Relaxed structures: Mg2V2O7

One point defect at a time was put into Mg2V2O7: O vacancy (site 1 of 4); O vacancy (site 3 of 4); V vacancy. The perfect cell has 44 atoms. Its lattice was held, and the atoms relaxed.

Mg2V2O7 (C2/c), relaxed in r2SCAN:
{"group": "C2/c", "cell": {"a": 7.507, "b": 8.292, "c": 10.123, "beta": 111.63}, "sites": [["Mg", "8f", 0.1765, 0.0742, 0.4792], ["O", "4e", 0, 0.3216, 0.75], ["O", "8f", 0.1112, 0.094, 0.1042], ["O", "8f", 0.2202, 0.2638, 0.3628], ["O", "8f", 0.2216, 0.4105, 0.1176], ["V", "8f", 0.2415, 0.2608, 0.7927]]}

Mg2V2O7 (C2/c), relaxed in PBEsol:
{"group": "C2/c", "cell": {"a": 7.577, "b": 8.297, "c": 10.128, "beta": 111.6}, "sites": [["Mg", "8f", 0.1735, 0.0748, 0.4781], ["O", "4e", 0, 0.3269, 0.75], ["O", "8f", 0.1119, 0.0949, 0.1038], ["O", "8f", 0.2236, 0.2628, 0.3635], ["O", "8f", 0.2299, 0.4093, 0.1204], ["V", "8f", 0.2379, 0.2631, 0.7917]]}

A neutral O vacancy (site 1 of 4) in Mg2V2O7 (C2/c), 44-atom cell, relaxed in r2SCAN:
{"group": "C2", "cell": {"a": 18.821, "b": 8.292, "c": 7.507, "beta": 90.14}, "sites": [["Mg", "4c", 0.113, 0.4531, 0.9472], ["Mg", "4c", 0.1145, 0.9513, 0.4431], ["Mg", "4c", 0.1355, 0.301, 0.3149], ["Mg", "4c", 0.1374, 0.8018, 0.8096], ["O", "2a", 0, 0.0455, 0], ["O", "4c", 0.0561, 0.1369, 0.3353], ["O", "4c", 0.059, 0.7778, 0.3318], ["O", "4c", 0.0607, 0.6334, 0.8104], ["O", "4c", 0.0638, 0.2888, 0.7972], ["O", "4c", 0.0714, 0.4701, 0.1991], ["O", "4c", 0.0761, 0.9754, 0.6893], ["O", "4c", 0.1767, 0.2835, 0.0681], ["O", "4c", 0.1804, 0.7861, 0.566], ["O", "4c", 0.1828, 0.4674, 0.4659], ["O", "4c", 0.1829, 0.9647, 0.9682], ["O", "4c", 0.1933, 0.111, 0.4117], ["O", "4c", 0.1934, 0.6133, 0.9193], ["O", "4c", 0.2476, 0.1941, 0.7493], ["V", "4c", 0.0171, 0.6061, 0.3034], ["V", "4c", 0.0214, 0.1145, 0.7831], ["V", "4c", 0.2275, 0.1368, 0.971], ["V", "4c", 0.2294, 0.6366, 0.4709]]}

A neutral O vacancy (site 1 of 4) in Mg2V2O7 (C2/c), 44-atom cell, relaxed in PBEsol:
{"group": "C2", "cell": {"a": 18.834, "b": 8.297, "c": 7.577, "beta": 90.36}, "sites": [["Mg", "4c", 0.1125, 0.4533, 0.9493], ["Mg", "4c", 0.1137, 0.9513, 0.4454], ["Mg", "4c", 0.1358, 0.3004, 0.313], ["Mg", "4c", 0.138, 0.8008, 0.8069], ["O", "2a", 0, 0.0409, 0], ["O", "4c", 0.0563, 0.1354, 0.3322], ["O", "4c", 0.0579, 0.7757, 0.3373], ["O", "4c", 0.0611, 0.6317, 0.8073], ["O", "4c", 0.0628, 0.2872, 0.803], ["O", "4c", 0.0713, 0.4705, 0.1996], ["O", "4c", 0.076, 0.9753, 0.6902], ["O", "4c", 0.1764, 0.2824, 0.0678], ["O", "4c", 0.1801, 0.7851, 0.5647], ["O", "4c", 0.1845, 0.9662, 0.9602], ["O", "4c", 0.1845, 0.4689, 0.4578], ["O", "4c", 0.1927, 0.1119, 0.4156], ["O", "4c", 0.1929, 0.6143, 0.923], ["O", "4c", 0.2476, 0.201, 0.7496], ["V", "4c", 0.0167, 0.6037, 0.3053], ["V", "4c", 0.021, 0.1122, 0.7861], ["V", "4c", 0.228, 0.1394, 0.9678], ["V", "4c", 0.2301, 0.6391, 0.4672]]}

A neutral O vacancy (site 3 of 4) in Mg2V2O7 (C2/c), 44-atom cell, spin-polarized, relaxed in r2SCAN:
43
Lattice="-7.5071 0 0.0029 0 -8.2916 0 0.026 4.1458 9.4103" pbc="T T T"
Mg -1.467 -0.614 0.154
Mg -5.111 -4.685 0.306
O -3.278 -4.929 0.973
O -7.164 -0.864 1.021
O -2.551 -7.562 1.12
O -5.897 -6.339 1.118
O -6.274 -3.429 1.193
O -2.24 -2.192 1.262
V -2.567 -6.137 1.951
V -6.358 -1.997 2.011
O -0.902 -5.636 2.302
O -4.723 -1.403 2.338
V -6.759 -6.157 2.654
V -3.07 -1.95 2.738
O -3.426 -6.312 3.421
O -7.196 -2.223 3.473
O -6.86 0.708 3.474
O -3.18 -3.366 3.589
O -6.067 -4.994 3.672
O -2.289 -0.777 3.7
Mg -4.238 -4.772 4.529
Mg -0.439 -0.635 4.533
Mg -3.242 0.621 4.893
Mg -7.027 -3.548 4.971
O -5.214 -3.502 5.74
O -4.515 -0.624 5.681
O -1.384 0.762 5.681
O -0.723 -4.896 5.765
O -0.292 -1.959 6.024
O -3.967 2.196 6.034
V -4.381 -2.121 6.422
V -0.714 2.001 6.641
O -6.535 1.605 7.051
O -2.778 -2.462 7.288
V -1.107 -2.111 7.547
V -4.864 1.994 7.469
O -1.61 2.189 8.089
O -1.008 -0.67 8.395
O -4.21 0.703 8.405
O -4.868 3.388 8.383
O -0.365 -3.395 8.452
Mg -2.304 0.59 9.18
Mg -6.132 -3.735 9.314

A neutral O vacancy (site 3 of 4) in Mg2V2O7 (C2/c), 44-atom cell, spin-polarized, relaxed in PBEsol:
43
Lattice="-7.5765 0 -0.0119 0 -8.297 0 0.0447 4.1485 9.417" pbc="T T T"
Mg -1.467 -0.616 0.164
Mg -5.135 -4.68 0.337
O -3.291 -4.928 0.973
O -7.229 -0.86 1.013
O -2.546 -7.555 1.119
O -5.958 -6.333 1.108
O -6.307 -3.412 1.199
O -2.279 -2.182 1.257
V -2.564 -6.129 1.951
V -6.399 -1.974 2.008
O -0.9 -5.632 2.304
O -4.765 -1.377 2.334
V -6.828 -6.15 2.642
V -3.116 -1.934 2.73
O -3.429 -6.311 3.421
O -7.242 -2.211 3.468
O -6.931 0.713 3.456
O -3.245 -3.357 3.57
O -6.12 -4.992 3.665
O -2.313 -0.78 3.703
Mg -4.281 -4.788 4.505
Mg -0.454 -0.632 4.523
Mg -3.244 0.628 4.899
Mg -7.066 -3.544 4.957
O -5.235 -3.482 5.724
O -4.486 -0.667 5.703
O -1.385 0.773 5.674
O -0.656 -4.904 5.798
O -0.275 -1.958 6.023
O -4.033 2.182 6.019
V -4.371 -2.157 6.432
V -0.687 1.984 6.658
O -6.587 1.551 7.059
O -2.784 -2.525 7.226
V -1.112 -2.13 7.533
V -4.924 1.978 7.463
O -1.596 2.191 8.099
O -1.069 -0.683 8.367
O -4.243 0.704 8.412
O -4.948 3.393 8.351
O -0.359 -3.389 8.46
Mg -2.33 0.604 9.174
Mg -6.188 -3.725 9.306

A neutral V vacancy in Mg2V2O7 (C2/c), 44-atom cell, spin-polarized, relaxed in r2SCAN:
43
Lattice="-7.5071 0 0.0029 0 -8.2916 0 0.026 4.1458 9.4103" pbc="T T T"
Mg -1.331 -0.461 0.239
Mg -5.258 -4.666 0.303
O -6.868 -3.63 0.894
O -2.731 -7.493 0.97
O -7.028 -0.777 0.967
O -3.315 -4.809 1.157
O -5.822 -6.344 1.361
O -2.059 -1.944 1.571
V -6.509 -2.235 1.83
V -2.656 -6.161 1.949
O -4.897 -2.235 1.977
O -0.966 -5.854 2.333
V -6.777 -6.187 2.764
O -2.509 -1.839 2.812
O -2.134 -0.675 3.421
O -3.467 -6.317 3.477
O -7.247 -2.249 3.452
O -6.155 -4.925 3.73
O -6.689 0.728 3.668
Mg -0.314 -0.651 4.49
Mg -4.412 -4.956 4.608
Mg -6.999 -3.496 4.943
Mg -3.24 0.563 4.901
O -1.396 0.788 5.646
O -5.097 -3.412 5.658
O -0.567 -4.904 5.948
O -4.195 -0.85 5.859
O -0.251 -1.923 6.046
O -4.08 2.044 6.037
V -4.358 -2.257 6.713
V -0.726 1.946 6.742
O -2.732 -2.861 7.062
O -6.601 1.391 7.139
V -1.154 -2.144 7.487
V -4.943 1.926 7.519
O -5.198 -1.975 8.172
O -1.429 -0.709 8.25
O -1.568 2.201 8.246
O -4.981 3.409 8.225
O -0.35 -3.216 8.533
O -4.196 0.811 8.559
Mg -5.994 -3.567 9.311
Mg -2.331 0.668 9.374
